Relaxed surfaces of Te2Sb3As (P-3m1)

Miller indices refer to the conventional cell with roughly a = 8.4 Å, c = 17.8 Å. A slab's termination, or an adsorbate's site, needn't be the most stable one. Unless it was free, the lattice is the bulk crystal's, which may come from another functional.

A (21-33) slab (30 As, 90 Sb and 60 Te atoms), relaxed in r2SCAN+D4 with the first 56 atoms held:
180
Lattice="19.6721 0 0 -1.7994 22.1884 0 0 0 26.7982" pbc="T T F"
Sb -1.4 17.435 11.105
Sb 4.002 13.91 11.877
Sb 4.873 2.713 11.955
Sb 9.76 1.59 12.132
As 0.72 4.048 12.085
Te 15.867 5.272 12.066
Te 11.575 6.522 12.149
Sb 8.859 12.68 12.135
As -0.182 15.136 12.09
Te 14.968 16.37 12.062
Te 10.675 17.616 12.149
Sb 14.29 0.364 12.162
Te 7.283 7.773 12.232
As 2.758 8.996 12.213
Sb 13.39 11.454 12.165
Te 6.382 18.863 12.235
As 1.86 20.097 12.208
Sb 18.276 10.331 12.343
Sb 17.349 21.323 12.421
Sb 3.946 6.751 13.243
Sb 3.078 17.798 13.193
Te 14.966 9.192 13.316
As -1.083 19.059 13.341
Te 14.044 20.283 13.303
Sb 13.392 4.275 13.41
Sb 8.851 5.504 13.38
Sb -0.036 7.974 13.406
Te 10.675 10.438 13.398
Sb 1.714 12.901 13.389
Sb 12.5 15.371 13.416
Sb 7.959 16.6 13.386
Te 9.776 21.532 13.398
Te 7.306 0.593 13.492
As 2.762 1.816 13.454
Te 6.384 11.683 13.479
Sb 18.272 3.077 13.603
Sb 17.405 14.124 13.553
Sb 2.203 21.74 14.374
Sb 3.074 10.544 14.452
As 19.49 0.778 14.588
Te 14.968 2.013 14.56
Te 10.675 3.259 14.646
Sb 7.961 9.421 14.63
As 18.593 11.879 14.582
Te 14.068 13.103 14.563
Te 9.776 14.353 14.646
Sb 7.06 20.511 14.633
Te 6.382 4.505 14.733
As 1.86 5.739 14.705
Sb 12.491 8.195 14.66
Te 5.484 15.603 14.73
As 0.959 16.827 14.71
Sb 11.59 19.285 14.663
Sb 16.477 18.162 14.84
Sb 17.349 6.966 14.918
Sb 3.078 3.44 15.69
Te 13.553 13.207 6.991
Te 10.158 3.437 7.088
Te 9.422 14.454 7.059
Sb 16.795 7.077 7.344
Sb 11.123 19.235 7.377
Sb 1.114 5.813 7.461
Sb 0.086 16.782 7.456
As 4.548 4.33 7.653
As 3.97 15.383 7.712
Sb 1.49 14.325 7.947
Te 17.079 15.948 7.854
As 2.212 3.448 8.029
Te 18.146 4.706 8.099
Te 14.233 6.163 8.088
Sb 14.966 11.098 8.21
Sb 11.004 12.424 8.198
Te 8.554 18.415 8.236
Sb 11.566 1.32 8.303
Te 9.014 7.287 8.316
Te 12.553 17.013 8.265
Sb 6.334 2.502 8.442
Sb 5.612 13.447 8.508
Sb 3.069 19.333 8.541
Sb 14.962 22.081 8.462
Sb -0.792 20.6 8.605
As 3.705 8.247 8.695
Sb 0.145 9.555 8.747
Te 16.164 19.726 9.271
Sb 10.216 4.992 9.402
Sb 5.323 6.235 9.375
Sb 9.888 15.977 9.394
Te 12.752 9.838 9.502
Sb 14.84 14.882 9.518
As 0.584 18.471 9.521
Te 9.356 0.041 9.582
Sb 15.39 3.831 9.635
Sb 4.554 17.139 9.61
Te 11.709 20.955 9.596
As 1.433 7.362 9.679
Te 17.14 8.701 9.668
Te 8.295 11.13 9.692
As 4.469 1.141 9.825
As 3.591 12.261 9.777
Sb 0.401 2.521 9.897
Sb -0.498 13.531 9.922
Sb 4.718 9.886 10.58
Te 15.926 12.477 10.576
Sb 9.574 8.78 10.657
Te 11.635 13.759 10.71
Sb 3.9 21.042 10.693
Te 16.823 1.346 10.848
Te 12.518 2.734 10.813
Te 7.912 3.805 10.795
Sb 14.291 7.617 10.804
As 0.656 11.217 10.849
Te 7.266 14.928 10.808
Sb 9.091 19.964 10.843
Sb 1.698 0.1 10.864
Sb 13.436 18.616 10.859
Sb 3.347 5.026 11.068
As 2.578 16.14 11.13
Sb 18.982 6.194 11.233
Sb 2.335 14.667 15.565
As 18.784 4.745 15.653
Sb 17.994 15.841 15.742
As 1.002 9.691 15.931
Sb 11.369 12.012 15.94
Sb 7.033 13.36 15.919
Te 13.189 16.987 15.926
Sb -0.007 20.737 15.929
Sb 7.921 2.168 16.021
Te 14.27 6.023 16.001
Te 9.752 7.051 15.97
Te 5.466 8.432 15.979
Te 8.804 18.209 16.079
Sb 15.652 21.988 16.1
Sb 12.695 0.998 16.156
Sb 16.612 11.009 16.199
Te 4.488 19.485 16.228
Sb 2.158 7.37 16.832
Sb 1.302 18.326 16.933
As 17.749 8.629 17.007
As 16.895 19.722 16.972
Te 5.086 1.085 17.139
As 0.266 13.525 17.149
Te 12.164 20.823 17.122
As 1.029 2.383 17.234
Sb 16.815 3.721 17.179
Sb 6.844 5.937 17.162
Te 12.898 9.759 17.204
Te 8.747 11.022 17.195
Sb 5.624 17.1 17.303
Te 7.69 22.123 17.299
Sb 11.994 4.785 17.401
Sb 16.014 14.656 17.443
Sb 10.577 15.996 17.38
Te 4.293 12.227 17.543
Sb 1.582 11.319 18.037
As 17.617 12.632 18.092
Sb 2.388 0.27 18.191
Sb 18.269 1.504 18.277
Sb 15.758 7.443 18.338
Sb 15.05 18.348 18.324
Sb 5.497 9.875 18.368
Te 13.303 2.523 18.467
Sb 10.686 8.477 18.48
Te 11.908 13.568 18.545
Te 7.903 14.955 18.52
Te 4.051 5.094 18.615
Sb 9.46 19.558 18.588
Sb 5.478 20.878 18.585
Te 7.989 3.603 18.728
Sb 0.209 6.511 18.846
As -0.518 17.442 18.784
Te 3.424 15.995 18.988
As 17.391 5.478 19.088
As 16.831 16.551 19.156
Sb 0.735 15.163 19.291
Sb 5.402 2.738 19.433
Sb 1.43 3.957 19.398
Sb 9.346 12.738 19.407
Te 12.058 6.348 19.715
Te 11.072 17.534 19.695
Te 6.888 18.753 19.784

A (01-12) slab (12 As, 36 Sb and 24 Te atoms), relaxed in r2SCAN+D4 with the first 28 atoms held:
72
Lattice="8.414 0 0 0 22.9909 0 0 0 24.8876" pbc="T T F"
Sb 2.169 7.25 10.329
Sb 6.245 7.25 10.329
Sb 0 9.207 10.344
As 4.207 9.079 10.443
Te 0 4.44 11.106
Te 4.207 4.422 11.125
Sb 2.101 2.323 11.274
Sb 6.313 2.323 11.274
Te 0 0 11.609
Te 4.207 0 11.609
Sb 2.101 20.668 11.944
Sb 6.313 20.668 11.944
Te 0 18.551 12.112
Te 4.207 18.569 12.093
As 4.207 13.912 12.776
Sb 0 13.784 12.874
Sb 2.169 15.741 12.889
Sb 6.245 15.741 12.889
Sb 0 9.631 13.235
Sb 4.207 9.58 13.179
As 2.099 11.393 13.266
As 6.315 11.393 13.266
Te 2.106 6.753 13.928
Te 6.308 6.753 13.928
Sb 0 4.641 14.087
Sb 4.207 4.635 14.095
Te 2.103 2.309 14.427
Te 6.31 2.309 14.427
Sb 2.03 11.226 7.501
Sb 6.384 11.226 7.501
As 0 9.49 7.602
Sb 4.207 9.345 7.665
As 2.125 6.531 7.8
As 6.289 6.531 7.8
Sb 0 4.81 8.093
Sb 4.207 4.771 8.05
Te 2.1 1.87 8.346
Te 6.314 1.87 8.346
Sb 0 22.747 8.633
Sb 4.207 22.734 8.648
Te 2.099 20.483 9.015
Te 6.315 20.483 9.015
Sb 0 17.943 9.118
Sb 4.207 17.964 9.112
Te 2.114 16.023 9.274
Te 6.3 16.023 9.274
Sb 0 13.382 9.954
Sb 4.207 13.407 10.013
As 2.096 11.695 10.182
As 6.318 11.695 10.182
Sb 4.207 22.847 14.931
Sb 0 22.866 14.92
Sb 0 18.15 15.184
Sb 4.207 18.188 15.222
Te 2.095 20.827 15.175
Te 6.319 20.827 15.175
As 2.129 16.464 15.435
As 6.285 16.464 15.435
As 0 13.75 15.748
Sb 4.207 13.929 15.752
Sb 2.037 12.064 15.912
Sb 6.377 12.064 15.912
Te 4.207 9.347 16.474
Te 0 9.336 16.6
Sb 2.105 7.358 16.732
Sb 6.309 7.358 16.732
Te 0 4.819 17.028
Te 4.207 4.812 17.049
Sb 2.106 2.59 17.447
Sb 6.308 2.59 17.447
Te 0 0.457 17.705
Te 4.207 0.454 17.71

A (01-12) slab (12 As, 36 Sb and 24 Te atoms), relaxed in r2SCAN+D4 with the first 26 atoms held:
72
Lattice="8.414 0 0 0 22.9909 0 0 0 25.5516" pbc="T T F"
As 0 18.531 11.125
Sb 4.207 18.403 11.223
Sb 2.038 20.36 11.238
Sb 6.376 20.36 11.238
Sb 0 14.198 11.528
Sb 4.207 14.25 11.584
As 2.108 16.012 11.615
As 6.306 16.012 11.615
Te 2.101 11.372 12.277
Te 6.313 11.372 12.277
Sb 0 9.254 12.444
Sb 4.207 9.259 12.435
Te 2.103 6.928 12.776
Te 6.31 6.928 12.776
Sb 0 4.597 13.116
Sb 4.207 4.603 13.108
Te 2.106 2.485 13.275
Te 6.308 2.485 13.275
As 2.099 20.835 13.936
As 6.315 20.835 13.936
Sb 0 22.597 13.968
Sb 4.207 22.649 14.023
Sb 2.169 16.487 14.314
Sb 6.245 16.487 14.314
Sb 0 18.445 14.329
As 4.207 18.317 14.427
Te 6.288 1.998 7.263
Te 6.311 20.674 7.631
Sb 8.398 22.609 7.73
Sb 4.211 22.596 7.77
Te 2.095 20.498 8.162
Sb 4.188 17.694 8.442
Sb 0.01 17.751 8.521
Sb 4.218 13.527 8.844
As 2.078 16.096 8.885
As 0.004 13.404 9.008
As 6.324 16.093 9.047
Te 4.222 8.799 9.333
Te 8.403 8.774 9.31
Sb 6.387 11.611 9.301
Sb 2.033 11.664 9.361
Sb 2.105 6.838 9.658
Sb 6.314 6.8 9.665
Sb 2.11 2.188 9.992
Sb 6.309 2.269 10.006
Te 0.037 4.45 10.144
Te 4.175 4.453 10.159
Te 8.406 0.138 10.514
Te 4.217 0.113 10.559
Te 0.01 13.744 14.992
Te 4.199 13.718 15.037
Te 4.243 9.406 15.408
Te 8.382 9.404 15.393
Sb 2.102 11.588 15.546
Sb 6.317 11.669 15.559
Sb 6.312 7.018 15.893
Sb 2.107 7.056 15.887
Sb 6.24 2.192 16.19
Te 0.015 5.057 16.218
Te 4.196 5.083 16.242
Sb 2.18 2.245 16.25
As 4.211 0.453 16.543
As 2.117 20.754 16.505
Sb 0.011 0.33 16.708
As 6.285 20.751 16.667
Sb 4.217 19.097 17.031
Sb 8.395 19.153 17.11
Te 6.302 16.349 17.39
Sb 4.191 14.238 17.822
Sb 0.004 14.251 17.782
Te 2.104 16.174 17.92
Te 2.081 11.859 18.289

A (11-21) slab (18 As, 54 Sb and 36 Te atoms), relaxed in r2SCAN+D4 with the first 38 atoms held:
108
Lattice="14.5734 0 0 7.2867 18.2728 0 0 0 26.5619" pbc="T T F"
Te 7.287 16.336 11.234
Te 14.573 16.336 11.234
As 8.504 8.297 11.498
As 15.79 8.299 11.49
Sb 2.426 0.018 11.696
Sb 9.716 0.027 11.699
Sb 18.179 9.62 11.739
Sb 10.892 9.59 11.867
Te 4.858 1.69 12.092
Te 12.148 1.715 12.098
Te 6.074 12.2 12.414
Te 13.36 12.199 12.42
Sb 7.211 4.309 12.712
Sb 14.573 4.304 12.711
Sb 8.5 13.897 12.816
Sb 15.786 13.896 12.821
As 2.434 5.616 13.021
Sb 9.716 5.773 13.058
Te 10.93 15.851 13.281
Te 18.217 15.851 13.281
Sb 4.858 7.657 13.504
As 12.139 7.814 13.541
Sb 13.36 17.806 13.746
Sb 20.647 17.807 13.741
Sb 7.363 9.121 13.85
Sb 14.573 9.126 13.851
Te 1.213 1.231 14.142
Te 8.5 1.23 14.148
Te 9.716 11.74 14.47
Te 16.999 11.715 14.464
Sb 3.681 3.84 14.695
Sb 10.968 3.809 14.823
Sb 12.147 13.412 14.865
Sb 19.431 13.403 14.863
As 6.07 5.133 15.064
As 13.356 5.131 15.072
Te 7.287 15.367 15.328
Te 14.573 15.367 15.328
Te 7.173 17.518 7.046
Sb 2.356 1.372 7.574
Sb 9.663 1.487 7.681
Te 12.163 2.702 7.741
Te 4.885 2.857 7.846
As 16.073 8.816 7.942
As 8.71 8.596 8.026
Sb 10.604 10.457 8.047
Sb 18.144 10.474 8.027
Te 13.329 13.226 8.142
Te 5.969 13.557 8.119
Sb 8.142 15.341 8.522
Sb 2.628 6.41 8.588
Sb 14.628 5.131 8.748
As 9.804 6.386 8.734
Sb 15.689 14.572 8.715
Sb 7.437 5.161 8.79
Te 10.806 17.447 8.888
Te 17.912 17.398 8.903
Sb 13.221 0.597 9.374
Sb 5.933 0.89 9.504
Sb 12.204 8.592 9.491
As 4.889 8.735 9.559
Sb 7.284 10.003 9.821
Sb 14.665 10.063 9.848
Te 1.061 2.548 9.896
Te 8.457 2.667 10.052
Te 9.705 12.475 10.126
Te 17.086 12.469 10.122
Sb 12.105 14.023 10.551
Sb 19.472 14.231 10.617
Sb 11.042 4.868 10.673
Sb 3.72 4.81 10.766
As 6.122 6.069 11.026
As 13.472 6.065 11.015
As 8.412 7.362 15.544
As 15.716 7.36 15.538
Sb 10.835 8.607 15.771
Sb 3.548 8.578 15.906
Sb 9.689 17.499 15.939
Sb 17.003 17.63 16
Te 4.803 1.019 16.404
Te 12.093 0.915 16.494
Te 13.432 10.749 16.516
Sb 7.289 3.435 16.748
Sb 14.476 3.356 16.707
Te 6.197 10.891 16.67
As 9.689 4.692 17.008
Sb 2.364 4.833 17.066
Sb 15.935 12.555 17.054
Sb 8.636 12.82 17.19
Te 11.253 14.244 17.703
Te 18.353 14.285 17.653
Sb 7.139 8.276 17.794
Sb 14.506 8.279 17.787
Sb 13.403 17.126 17.794
Sb 11.934 6.994 17.944
As 4.764 7.069 17.854
Sb 21.035 16.358 18.049
Te 8.492 0.127 18.426
Te 8.62 18.176 18.433
Sb 11.022 2.915 18.47
As 5.864 4.856 18.544
Sb 3.961 3.002 18.589
As 13.072 4.596 18.609
Te 9.667 10.646 18.752
Te 16.965 10.639 18.772
Sb 12.174 11.858 18.89
Sb 4.927 12.087 18.995
Te 7.427 14.187 19.527

A (21-32) slab (24 As, 72 Sb and 48 Te atoms), relaxed in r2SCAN+D4 with the first 64 atoms held:
144
Lattice="19.6721 0 0 7.1975 21.0656 0 0 0 27.4653" pbc="T T F"
Sb 21.497 6.098 11.481
Sb 25.087 16.632 11.476
As 9.955 4.158 11.661
As 13.558 14.697 11.655
Te 17.873 2.295 11.76
Te 21.471 12.828 11.76
As 6.118 0.432 11.86
As 9.713 10.959 11.866
Sb 17.856 9.024 12.045
Sb 21.446 19.558 12.04
Sb 6.73 7.021 12.331
Te 2.491 3.346 12.433
Te 14.48 5.132 12.402
Te 6.092 13.883 12.43
Te 18.103 15.659 12.411
Sb 10.272 17.468 12.413
Sb 10.272 1.584 12.547
Sb 13.875 12.063 12.493
Sb 22.387 9.994 12.796
Sb 25.987 20.53 12.793
Sb 10.711 8.103 12.924
As 14.456 18.582 12.968
Te 18.772 6.189 13.076
Te 22.371 16.721 13.076
Sb 7.162 4.274 13.228
As 10.614 14.861 13.184
Sb 15.158 2.383 13.356
Sb 18.755 12.913 13.359
Sb 7.601 10.793 13.605
Sb 3.998 0.314 13.658
Te 15.381 9.031 13.719
Sb 14.798 15.974 13.739
Te 6.968 17.783 13.74
Te 18.978 19.56 13.722
Sb 11.143 5.356 13.821
Te 3.392 7.245 13.75
Sb 19.689 3.353 14.107
Sb 23.296 13.885 14.112
As 8.16 1.418 14.286
As 11.755 11.945 14.292
Te 19.672 10.082 14.391
Te 23.271 20.615 14.391
As 7.917 8.219 14.491
As 11.512 18.746 14.496
Sb 16.048 6.279 14.671
Sb 19.656 16.811 14.676
Te 12.705 2.381 15.042
Sb 4.874 4.19 15.043
Te 16.28 12.919 15.032
Sb 8.529 14.808 14.961
Te 0.694 0.604 15.06
Te 4.291 11.133 15.064
Sb 15.674 19.85 15.124
Sb 12.071 9.371 15.178
Sb 20.589 7.251 15.424
Sb 24.186 17.781 15.427
As 9.058 5.303 15.599
Sb 12.51 15.89 15.555
Te 16.973 3.443 15.707
Te 20.572 13.975 15.707
As 5.216 1.582 15.815
Sb 8.961 12.061 15.859
Sb 16.958 10.17 15.986
Sb 20.554 20.7 15.99
Te 14.579 0.169 7.051
Te 18.227 10.711 7.055
Sb 18.841 8.191 8.113
Sb 22.404 18.673 8.13
Te 15.497 4.086 8.299
Te 19.186 14.6 8.28
Te 19.778 4.89 9.149
Sb 15.826 1.429 9.196
Sb 19.493 11.981 9.223
Te 23.392 15.503 9.159
As 11.437 7.079 9.578
Te 16.445 7.853 9.598
As 14.889 17.494 9.583
Te 20.02 18.4 9.639
Sb 12.051 20.35 9.791
Sb 8.385 9.765 9.861
Sb 4.803 12.66 10.216
Sb 12.24 17.504 10.247
Sb 0.948 2.346 10.256
Sb 12.205 4.687 10.257
Te 20.52 8.918 10.3
Sb 15.752 15.094 10.252
Te 24.091 19.474 10.297
Sb 17.131 5.053 10.416
Sb 20.832 15.58 10.405
Sb 8.563 0.411 10.545
As 12.402 10.976 10.587
As 9.029 7.328 10.804
Te 5.635 9.926 10.793
Te 17.215 11.784 11.041
Te 13.587 1.261 11.061
Sb 5.573 2.984 11.169
Sb 13.04 8.505 11.184
Te 9.592 20.632 11.219
Sb 9.189 13.564 11.278
Sb 16.486 18.79 11.282
Sb 9.506 2.694 16.265
Sb 9.506 18.629 16.341
Te 1.739 4.53 16.413
Sb 5.908 8.105 16.363
Sb 12.921 13.123 16.372
Te 16.918 16.866 16.449
Te 13.138 6.37 16.515
Te 5.36 14.973 16.454
As 13.485 19.413 16.565
As 9.649 8.914 16.858
Sb 17.698 0.693 17.009
Sb 21.283 11.248 17.026
As 9.81 15.999 17.03
As 6.076 5.471 17.064
Sb 14.09 3.576 17.201
Te 17.969 7.307 17.18
Sb 17.721 14.093 17.151
Te 21.538 17.856 17.175
Sb 2.923 1.494 17.395
Sb 10.457 6.419 17.605
Sb 14.224 17.036 17.555
Te 22.095 8.447 17.77
Sb 6.864 11.623 17.751
Te 25.649 18.943 17.825
Sb 6.545 2.095 18.111
Sb 11.735 10.073 18.105
Sb 19.131 4.297 18.237
Te 15.127 0.809 18.284
As 7.504 9.061 18.278
Te 18.701 11.266 18.281
Sb 22.707 14.816 18.258
As 11.153 12.651 18.365
Sb 7.767 15.34 18.635
Sb 3.969 5.315 18.717
Sb 10.537 20.033 18.7
Sb 13.43 20.433 18.997
Te 19.526 1.629 19.084
Te 22.904 12.192 19.201
As 8.738 12.966 19.184
Sb 19.695 8.15 19.283
Sb 23.243 18.669 19.311
As 4.26 2.785 19.365
Te 20.347 5.563 20.391
Te 23.805 16.11 20.454
